Relaxed structures from a DFT study of the gas-phase oxidative addition Ir(MeCp) + HI → IrH(MeCp)I

They can include metastable forms and fragments. Learned potentials proposed many of the starting structures.

A free molecule (6 C, 8 H, 1 I and 1 Ir atoms, singlet), relaxed in ωB97X-D3(BJ):
16
pbc="F F F"
Ir -1.34 0.081 0.335
C 1.142 -1.755 -0.493
H 0.59 -2.161 -1.352
H 2.213 -1.727 -0.749
H 1.003 -2.433 0.362
C 0.658 -0.378 -0.159
C 0.637 0.225 1.149
H 0.932 -0.255 2.08
C 0.062 1.524 1
H -0.139 2.233 1.802
C -0.117 1.785 -0.425
H -0.545 2.692 -0.85
C 0.264 0.639 -1.13
H 0.186 0.482 -2.206
H -2.006 -0.731 1.543
I -3.541 -0.22 -0.906

The reactants' complex (6 C, 8 H, 1 I and 1 Ir atoms, triplet), relaxed in ωB97X-D3(BJ):
16
pbc="F F F"
Ir -1.017 -0.924 -0.443
C 0.415 1.555 1.416
H -0.405 2.261 1.219
H 1.342 2.141 1.539
H 0.212 1.045 2.37
C 0.556 0.565 0.295
C 0.269 0.811 -1.087
H -0.108 1.746 -1.5
C 0.579 -0.378 -1.83
H 0.508 -0.495 -2.91
C 1.076 -1.36 -0.901
H 1.447 -2.352 -1.153
C 1.068 -0.768 0.407
H 1.403 -1.244 1.328
I -3.152 -0.753 0.922
H -4.193 -1.85 0.329
